Relaxed crystal structures

LiH (P-6m2), relaxed in r2SCAN:
{"group": "P-6m2", "cell": {"a": 2.756, "c": 2.53}, "sites": [["Li", "1a", 0, 0, 0], ["H", "1d", "1/3", "2/3", 0.5]]}

Cs2AuH (P4/mmm), relaxed in r2SCAN:
{"group": "P4/mmm", "cell": {"a": 4.008, "c": 8.374}, "sites": [["Au", "1a", 0, 0, 0], ["H", "1b", 0, 0, 0.5], ["Cs", "2h", 0.5, 0.5, 0.274]]}
